Relaxed structures from a DFT study of an adatom of Ti on free-standing monolayer 1T-ZrSe2

They can include metastable forms and reference structures, such as a clean host or a free molecule. Learned potentials proposed many of the starting structures, and made any amorphous part.

A slab (Se128TiZr64, charge -1, net moment 1 μB), relaxed in r2SCAN+rVV10:
193
Lattice="30.3431 0 0 -15.1715 26.2779 0 0 0 19" pbc="T T F"
Se 5.673 1.095 7.529
Se 9.463 1.089 7.507
Se 13.268 1.088 7.478
Se 17.07 1.086 7.47
Se 20.875 1.084 7.482
Se 24.668 1.087 7.502
Se 7.568 4.375 7.515
Se 11.366 4.378 7.483
Se 15.168 4.377 7.462
Se 18.971 4.376 7.463
Se 22.774 4.373 7.482
Se 26.577 4.363 7.529
Se -1.882 7.653 7.538
Se 1.888 7.653 7.548
Se 5.674 7.661 7.527
Se 9.47 7.667 7.497
Se 13.267 7.67 7.475
Se 17.069 7.67 7.463
Se 20.87 7.668 7.472
Se 24.673 7.66 7.5
Se -3.783 10.948 7.517
Se 0.002 10.944 7.535
Se 3.785 10.948 7.534
Se 7.576 10.955 7.519
Se 11.371 10.959 7.499
Se 15.168 10.962 7.486
Se 18.967 10.96 7.481
Se 22.767 10.956 7.495
Se -5.687 14.242 7.516
Se -1.894 14.234 7.525
Se 1.896 14.234 7.532
Se 5.686 14.241 7.534
Se 9.478 14.248 7.528
Se 13.272 14.252 7.52
Se 17.063 14.254 7.513
Se 20.861 14.251 7.51
Se -7.595 17.535 7.535
Se -3.797 17.521 7.524
Se 0.001 17.516 7.524
Se 3.798 17.519 7.533
Se 7.592 17.531 7.547
Se 15.164 17.533 7.534
Se 18.953 17.546 7.548
Se -5.708 20.802 7.533
Se -1.902 20.797 7.515
Se 1.902 20.795 7.515
Se 5.707 20.796 7.535
Se -7.617 24.083 7.544
Se -3.808 24.079 7.506
Se -0.001 24.077 7.493
Se 3.806 24.074 7.498
Se 7.615 24.073 7.528
Se 15.162 24.095 7.53
Se 1.875 1.078 7.59
Se 28.48 1.071 7.567
Se 0.002 4.359 7.565
Se 3.775 4.367 7.553
Se 11.383 17.539 7.555
Se -9.509 20.818 7.57
Se 9.502 20.812 7.565
Se 13.281 20.828 7.594
Se 17.049 20.833 7.596
Se -11.416 24.088 7.592
Se 11.418 24.072 7.566
Zr 15.174 -0.002 9.041
Zr 18.976 -0.001 9.041
Zr 13.275 3.281 9.033
Zr 17.075 3.28 9.022
Zr 20.873 3.277 9.035
Zr 11.378 6.566 9.045
Zr 15.175 6.567 9.024
Zr 18.971 6.565 9.023
Zr 22.764 6.559 9.042
Zr 13.278 9.856 9.047
Zr 17.071 9.856 9.036
Zr 20.864 9.852 9.044
Zr 3.809 0.019 9.099
Zr 11.373 -0.002 9.055
Zr 26.547 0.003 9.068
Zr 28.454 3.24 9.128
Zr 1.882 3.25 9.137
Zr 5.68 3.287 9.107
Zr 9.476 3.278 9.064
Zr 24.67 3.276 9.073
Zr -0.005 6.545 9.128
Zr 26.556 6.55 9.086
Zr 3.782 6.556 9.106
Zr 7.583 6.566 9.072
Zr -1.899 9.843 9.096
Zr 1.892 9.845 9.105
Zr 24.653 9.846 9.068
Zr 5.686 9.85 9.089
Zr 9.481 9.854 9.068
Zr -3.797 13.136 9.084
Zr -0.003 13.136 9.096
Zr 3.793 13.139 9.099
Zr 7.587 13.144 9.09
Zr 11.379 13.143 9.075
Zr 15.174 13.147 9.069
Zr 18.964 13.145 9.06
Zr 22.753 13.141 9.071
Zr -5.698 16.428 9.09
Zr -1.9 16.426 9.088
Zr 1.898 16.427 9.095
Zr 5.695 16.432 9.104
Zr 9.488 16.439 9.107
Zr 13.268 16.43 9.112
Zr 17.07 16.434 9.108
Zr 20.85 16.436 9.094
Zr -7.602 19.718 9.118
Zr -3.801 19.715 9.089
Zr 0.001 19.714 9.082
Zr 3.801 19.717 9.094
Zr 7.603 19.725 9.126
Zr 11.399 19.738 9.139
Zr 15.164 19.683 9.106
Zr 18.942 19.733 9.145
Zr -9.516 23.002 9.144
Zr -5.706 22.997 9.091
Zr -1.901 22.997 9.069
Zr 1.903 22.998 9.066
Zr 5.709 22.998 9.084
Zr 9.525 23.009 9.128
Zr -7.595 26.271 9.102
Zr 7.602 26.269 9.072
Zr 13.341 23.026 9.192
Zr 17.009 23.026 9.173
Zr 15.175 26.203 9.196
Se 11.389 2.193 10.617
Se 15.176 2.194 10.597
Se 18.962 2.194 10.6
Se 22.749 2.194 10.625
Se 9.492 5.476 10.625
Se 13.283 5.473 10.599
Se 17.07 5.473 10.588
Se 20.856 5.473 10.601
Se 24.641 5.477 10.634
Se -3.803 8.756 10.648
Se 7.593 8.757 10.642
Se 11.386 8.754 10.617
Se 15.176 8.752 10.601
Se 18.963 8.752 10.599
Se 22.75 8.753 10.618
Se -5.696 12.039 10.638
Se 9.487 12.038 10.643
Se 13.278 12.034 10.629
Se 17.071 12.033 10.621
Se 20.858 12.035 10.624
Se -7.588 15.322 10.649
Se -1.897 18.618 10.65
Se -3.788 21.904 10.646
Se 0.001 21.907 10.636
Se 3.79 21.908 10.645
Se -1.891 25.19 10.621
Se 1.897 25.193 10.616
Se 5.68 25.192 10.633
Se -0.001 2.177 10.734
Se 3.811 2.198 10.698
Se 7.599 2.196 10.655
Se 26.523 2.198 10.676
Se -1.909 5.471 10.678
Se 1.9 5.475 10.688
Se 5.7 5.481 10.663
Se -0.005 8.762 10.672
Se 3.797 8.76 10.665
Se -1.902 12.044 10.655
Se 1.895 12.045 10.664
Se 5.692 12.042 10.657
Se -3.796 15.328 10.651
Se -0.003 15.331 10.657
Se 3.791 15.33 10.663
Se 7.586 15.324 10.665
Se 11.377 15.316 10.666
Se 15.173 15.314 10.66
Se 18.968 15.314 10.655
Se -9.482 18.607 10.684
Se -5.686 18.613 10.661
Se 1.894 18.619 10.654
Se 5.685 18.617 10.671
Se 9.483 18.61 10.688
Se 13.275 18.594 10.7
Se 17.069 18.588 10.696
Se -11.39 21.905 10.734
Se -7.58 21.902 10.682
Se 7.583 21.911 10.677
Se 11.389 21.906 10.734
Se -9.459 25.196 10.692
Se -5.675 25.188 10.65
Se 9.461 25.202 10.675
Se 15.18 21.759 10.844
Se -13.146 25.245 10.84
Se 13.138 25.26 10.818
Ti 15.161 24.097 11.538

A slab (Se72TiZr36, charge -2), relaxed in rev-vdW-DF2:
109
Lattice="22.6628 0 0 -11.3314 19.6266 0 0 0 19" pbc="T T F"
Se 20.774 1.091 7.479
Se 3.773 4.36 7.53
Se 7.547 4.356 7.543
Se 11.338 4.356 7.543
Se 15.111 4.36 7.529
Se 5.657 7.629 7.543
Se 9.443 7.632 7.543
Se 13.228 7.629 7.543
Se 7.553 10.912 7.542
Se 11.332 10.912 7.543
Se 9.443 14.178 7.528
Se 1.871 1.076 7.569
Se 5.648 1.078 7.574
Se 9.443 1.072 7.564
Se 13.237 1.078 7.575
Se 17.014 1.076 7.569
Se -0.022 4.354 7.57
Se 18.906 4.354 7.57
Se -1.889 7.62 7.594
Se 1.869 7.624 7.576
Se 17.016 7.624 7.575
Se -3.768 10.902 7.595
Se -0.01 10.902 7.595
Se 3.761 10.912 7.565
Se 15.124 10.912 7.565
Se -5.662 14.183 7.594
Se -1.889 14.175 7.603
Se 1.884 14.183 7.594
Se 5.663 14.196 7.574
Se 13.222 14.195 7.574
Se -3.783 17.438 7.594
Se 0.005 17.438 7.594
Se -7.565 17.452 7.593
Se 3.788 17.452 7.593
Se 7.55 17.468 7.568
Se 11.335 17.468 7.569
Zr 1.882 3.268 9.107
Zr 5.642 3.262 9.136
Zr 9.442 3.271 9.118
Zr 13.242 3.263 9.136
Zr 17.002 3.268 9.107
Zr 3.757 6.527 9.138
Zr 7.546 6.539 9.119
Zr 11.337 6.539 9.118
Zr 15.128 6.526 9.136
Zr 5.665 9.814 9.119
Zr 9.442 9.823 9.118
Zr 13.22 9.813 9.119
Zr 7.558 13.111 9.136
Zr 11.328 13.109 9.136
Zr 9.442 16.361 9.105
Zr 3.718 0.019 9.173
Zr 7.536 0.007 9.158
Zr 11.347 0.008 9.159
Zr 15.166 0.02 9.172
Zr 22.576 0.049 9.189
Zr 18.972 0.051 9.189
Zr 20.774 3.171 9.19
Zr -0.013 6.483 9.173
Zr 18.899 6.481 9.174
Zr -1.888 9.782 9.189
Zr 1.887 9.795 9.16
Zr 17 9.793 9.16
Zr -3.784 13.08 9.182
Zr 0.007 13.081 9.182
Zr 3.792 13.097 9.159
Zr 15.094 13.094 9.159
Zr -5.694 16.371 9.188
Zr -1.889 16.363 9.181
Zr 1.915 16.372 9.188
Zr 5.71 16.399 9.172
Zr 13.175 16.396 9.172
Se 3.786 2.198 10.747
Se 7.557 2.19 10.722
Se 11.328 2.19 10.723
Se 15.099 2.198 10.747
Se 1.908 5.45 10.748
Se 5.667 5.453 10.714
Se 9.443 5.452 10.705
Se 13.218 5.452 10.714
Se 16.977 5.45 10.748
Se 3.787 8.721 10.724
Se 7.555 8.723 10.705
Se 11.331 8.722 10.705
Se 15.098 8.721 10.723
Se -5.676 11.989 10.746
Se 1.899 11.989 10.746
Se 5.672 11.987 10.723
Se 9.443 11.992 10.713
Se 13.213 11.986 10.723
Se 7.565 15.249 10.747
Se 11.32 15.249 10.746
Se -1.889 18.548 10.745
Se -1.889 5.416 10.778
Se -3.784 8.708 10.753
Se 0.006 8.708 10.753
Se -1.889 11.989 10.758
Se -7.571 15.267 10.752
Se -3.782 15.268 10.757
Se 0.004 15.268 10.757
Se 3.793 15.267 10.752
Se -5.676 18.549 10.752
Se 1.898 18.549 10.752
Se -9.474 18.554 10.777
Se 5.697 18.554 10.776
Se 0.117 2.249 10.858
Se 18.768 2.248 10.857
Se 9.443 18.399 10.857
Ti 20.774 1.089 11.521

A slab (Se128TiZr64, charge -2), relaxed in r2SCAN+rVV10:
193
Lattice="30.3431 0 0 -15.1715 26.2779 0 0 0 19" pbc="T T F"
Se 9.466 1.08 7.541
Se 13.274 1.081 7.529
Se 17.083 1.078 7.534
Se 28.447 1.095 7.52
Se 3.766 4.364 7.544
Se 7.566 4.366 7.528
Se 11.371 4.367 7.51
Se 15.175 4.366 7.504
Se 18.982 4.364 7.513
Se 22.786 4.361 7.529
Se 5.668 7.654 7.528
Se 9.469 7.657 7.502
Se 13.272 7.657 7.487
Se 17.077 7.656 7.487
Se 20.882 7.652 7.507
Se 3.772 10.942 7.542
Se 7.571 10.949 7.511
Se 18.976 10.948 7.488
Se 22.781 10.942 7.518
Se 11.371 10.951 7.487
Se 15.173 10.95 7.478
Se -5.677 14.232 7.534
Se 5.677 14.24 7.53
Se 9.472 14.244 7.505
Se 13.272 14.246 7.488
Se 17.073 14.244 7.488
Se 20.873 14.241 7.507
Se -7.581 17.53 7.534
Se -3.788 17.521 7.546
Se 3.79 17.527 7.549
Se 7.579 17.54 7.535
Se 11.374 17.542 7.514
Se 15.171 17.544 7.508
Se 18.969 17.543 7.519
Se 13.273 20.837 7.53
Se -3.799 24.083 7.55
Se 0.006 24.081 7.549
Se 1.868 1.08 7.593
Se 5.658 1.081 7.57
Se 20.892 1.077 7.559
Se 24.684 1.077 7.587
Se -0.028 4.362 7.593
Se 26.582 4.361 7.587
Se -1.893 7.64 7.592
Se 1.868 7.645 7.569
Se 24.686 7.642 7.553
Se -3.776 10.933 7.559
Se -0.01 10.933 7.569
Se -1.893 14.228 7.553
Se 1.889 14.231 7.55
Se 0 17.52 7.552
Se -9.488 20.826 7.56
Se -5.693 20.809 7.553
Se -1.895 20.803 7.551
Se 1.902 20.806 7.558
Se 5.695 20.822 7.568
Se 9.483 20.839 7.561
Se 17.065 20.842 7.555
Se -11.398 24.103 7.593
Se -7.605 24.087 7.569
Se 3.812 24.084 7.567
Se 7.605 24.099 7.591
Se 11.378 24.123 7.587
Se 15.171 24.125 7.588
Zr 15.18 6.564 9.048
Zr 13.275 9.854 9.04
Zr 17.077 9.85 9.04
Zr 11.378 13.149 9.049
Zr 15.172 13.149 9.04
Zr 7.552 0.007 9.129
Zr 11.368 0.007 9.105
Zr 15.182 0.006 9.102
Zr 18.998 0.007 9.121
Zr 1.84 3.252 9.125
Zr 5.638 3.271 9.113
Zr 9.457 3.282 9.085
Zr 13.275 3.284 9.075
Zr 17.092 3.282 9.074
Zr 20.912 3.271 9.097
Zr 24.71 3.252 9.115
Zr 3.755 6.532 9.113
Zr 22.795 6.532 9.093
Zr 7.562 6.556 9.076
Zr 11.37 6.564 9.056
Zr 18.988 6.556 9.058
Zr 1.886 9.822 9.129
Zr 5.675 9.834 9.085
Zr 20.875 9.834 9.06
Zr 24.665 9.822 9.11
Zr 9.473 9.85 9.056
Zr -3.793 13.12 9.113
Zr 0 13.12 9.123
Zr 3.793 13.127 9.106
Zr 7.585 13.14 9.076
Zr 18.965 13.14 9.052
Zr 22.757 13.127 9.082
Zr -5.695 16.42 9.1
Zr -1.897 16.417 9.114
Zr 1.902 16.42 9.114
Zr 5.7 16.43 9.103
Zr 9.492 16.446 9.076
Zr 17.058 16.446 9.06
Zr 20.85 16.429 9.082
Zr 13.275 16.451 9.059
Zr -7.602 19.718 9.113
Zr -3.798 19.712 9.114
Zr 0.005 19.711 9.119
Zr 3.809 19.718 9.123
Zr 7.609 19.734 9.122
Zr 18.942 19.734 9.111
Zr 11.392 19.76 9.099
Zr 15.158 19.76 9.094
Zr -5.706 23.003 9.123
Zr -1.897 23 9.113
Zr 1.912 23.002 9.123
Zr 13.275 23.058 9.116
Zr 3.723 0.019 9.164
Zr 22.826 0.019 9.157
Zr 26.651 0.058 9.229
Zr 30.242 0.058 9.231
Zr 28.447 3.168 9.231
Zr -0.019 6.5 9.163
Zr 26.569 6.5 9.155
Zr -1.896 9.814 9.153
Zr -9.517 23.013 9.154
Zr 5.724 23.013 9.155
Zr 9.533 23.044 9.158
Zr 17.017 23.044 9.156
Se 15.173 2.202 10.647
Se 9.485 5.482 10.639
Se 13.278 5.484 10.625
Se 17.069 5.483 10.627
Se 7.594 8.758 10.639
Se 11.384 8.762 10.615
Se 15.173 8.762 10.607
Se 18.96 8.759 10.619
Se 9.492 12.041 10.626
Se 13.278 12.043 10.608
Se 17.063 12.041 10.609
Se 20.85 12.04 10.628
Se -7.595 15.323 10.649
Se 7.597 15.324 10.649
Se 11.387 15.325 10.628
Se 15.169 15.325 10.619
Se 18.955 15.322 10.628
Se 3.81 2.202 10.723
Se 7.591 2.201 10.674
Se 11.381 2.201 10.652
Se 18.961 2.203 10.662
Se 22.739 2.205 10.712
Se 1.916 5.483 10.723
Se 5.692 5.476 10.668
Se 20.858 5.478 10.65
Se 24.63 5.484 10.709
Se -3.805 8.755 10.702
Se 0.005 8.754 10.711
Se 3.804 8.758 10.674
Se 22.744 8.759 10.652
Se -5.701 12.042 10.663
Se -1.9 12.047 10.69
Se 1.903 12.043 10.682
Se 5.7 12.04 10.653
Se -3.799 15.327 10.671
Se 0.001 15.329 10.679
Se 3.8 15.326 10.67
Se -9.49 18.604 10.664
Se -5.694 18.609 10.671
Se -1.898 18.613 10.677
Se 1.898 18.611 10.68
Se 5.696 18.608 10.679
Se 9.491 18.604 10.664
Se 13.277 18.61 10.652
Se 17.061 18.601 10.653
Se -11.389 21.89 10.703
Se -7.585 21.893 10.691
Se -3.793 21.899 10.678
Se -0.001 21.901 10.68
Se 3.791 21.897 10.695
Se 7.595 21.894 10.708
Se 11.382 21.875 10.713
Se 15.168 21.873 10.711
Se -9.484 25.19 10.712
Se -5.687 25.189 10.681
Se -1.895 25.191 10.668
Se 1.895 25.192 10.677
Se 5.69 25.194 10.707
Se -1.9 5.458 10.763
Se -13.291 25.189 10.764
Se 9.496 25.191 10.761
Se 0.118 2.258 10.872
Se 26.429 2.259 10.867
Se 13.274 25.044 10.868
Ti 28.444 1.094 11.522
